Relaxed crystal structures

LiGa2SbSe2 (I-4m2), relaxed in r2SCAN+rVV10:
{"group": "I-4m2", "cell": {"a": 4.11, "c": 17.632}, "sites": [["Li", "2a", 0, 0, 0], ["Ga", "4e", 0, 0, 0.3393], ["Sb", "2d", 0, 0.5, 0.75], ["Se", "4f", 0, 0.5, 0.0821]]}

AgAl2SbSe2 (I-4m2), relaxed in r2SCAN+rVV10:
{"group": "I-4m2", "cell": {"a": 4.126, "c": 18.334}, "sites": [["Ag", "2a", 0, 0, 0], ["Al", "4e", 0, 0, 0.3371], ["Sb", "2d", 0, 0.5, 0.75], ["Se", "4f", 0, 0.5, 0.09]]}

KGa2SbSe2 (P-4m2), relaxed in r2SCAN+rVV10:
{"group": "P-4m2", "cell": {"a": 4.059, "c": 9.916}, "sites": [["K", "1d", 0, 0, 0.5], ["Ga", "2g", 0, 0.5, 0.1606], ["Sb", "1a", 0, 0, 0], ["Se", "2f", 0.5, 0.5, 0.3051]]}

CdAlSbSe (Pmn21), relaxed in r2SCAN+rVV10:
{"group": "Pmn2_1", "cell": {"a": 4.329, "b": 8.576, "c": 6.151}, "sites": [["Al", "2a", 0, 0.8679, 0], ["Sb", "2a", 0, 0.118, 0.746], ["Cd", "2a", 0, 0.3595, 0.0425], ["Se", "2a", 0, 0.6239, 0.8011]]}

CdGaSbSe (Pmn21), relaxed in r2SCAN+rVV10:
{"group": "Pmn2_1", "cell": {"a": 4.298, "b": 8.59, "c": 6.148}, "sites": [["Ga", "2a", 0, 0.8764, 0], ["Sb", "2a", 0, 0.1223, 0.7459], ["Cd", "2a", 0, 0.3658, 0.0417], ["Se", "2a", 0, 0.6272, 0.8007]]}

CdAlSbSe (Pca21), relaxed in r2SCAN+rVV10:
{"group": "Pca2_1", "cell": {"a": 7.493, "b": 8.548, "c": 7.115}, "sites": [["Al", "4a", 0.0694, 0.1315, 0], ["Sb", "4a", 0.0997, 0.1182, 0.3708], ["Cd", "4a", 0.0881, 0.6413, 0.0363], ["Se", "4a", 0.0734, 0.6242, 0.4131]]}

CdAlSbSe (Cc), relaxed in r2SCAN+rVV10:
{"group": "Cc", "cell": {"a": 8.696, "b": 8.714, "c": 7.337, "beta": 125.12}, "sites": [["Al", "4a", 0.009, 0.8838, 0], ["Cd", "4a", 0.5006, 0.8742, 0.0031], ["Sb", "4a", 0.6422, 0.8605, 0.7513], ["Se", "4a", 0.1142, 0.8912, 0.7506]]}

ZnAlSbSe (R3m), relaxed in r2SCAN+rVV10:
{"group": "R3m", "cell": {"a": 4.206, "c": 20.299}, "sites": [["Zn", "3a", 0, 0, 0], ["Al", "3a", 0, 0, 0.4929], ["Sb", "3a", 0, 0, 0.8723], ["Se", "3a", 0, 0, 0.3729]]}

ZnAlSbSe (Pca21), relaxed in r2SCAN+rVV10:
{"group": "Pca2_1", "cell": {"a": 7.199, "b": 8.287, "c": 6.87}, "sites": [["Al", "4a", 0.067, 0.1392, 0], ["Sb", "4a", 0.0846, 0.1339, 0.3829], ["Zn", "4a", 0.0912, 0.6245, 0.0334], ["Se", "4a", 0.087, 0.6116, 0.3983]]}

Zn2GaAlSb2Se2 (P21), relaxed in r2SCAN+rVV10:
{"group": "P2_1", "cell": {"a": 8.283, "b": 6.858, "c": 7.184, "beta": 89.83}, "sites": [["Al", "2a", 0.1397, 0, 0.0659], ["Ga", "2a", 0.8673, 0.004, 0.57], ["Sb", "2a", 0.1337, 0.3835, 0.0845], ["Sb", "2a", 0.8641, 0.3847, 0.5845], ["Zn", "2a", 0.6244, 0.0336, 0.0932], ["Zn", "2a", 0.379, 0.0352, 0.5908], ["Se", "2a", 0.6105, 0.3987, 0.0871], ["Se", "2a", 0.3859, 0.3993, 0.5859]]}

CdAlSbSe (Pca21), relaxed in r2SCAN+rVV10:
{"group": "Pca2_1", "cell": {"a": 7.5, "b": 8.566, "c": 14.204}, "sites": [["Al", "4a", 0.0923, 0.1312, 0], ["Sb", "4a", 0.0676, 0.1183, 0.1861], ["Cd", "4a", 0.0728, 0.6407, 0.0146], ["Se", "4a", 0.0955, 0.6236, 0.2037], ["Al", "4a", 0.7356, 0.1324, 0.2491], ["Sb", "4a", 0.7372, 0.1178, 0.4348], ["Cd", "4a", 0.7578, 0.6405, 0.266], ["Se", "4a", 0.7675, 0.6249, 0.4546]]}
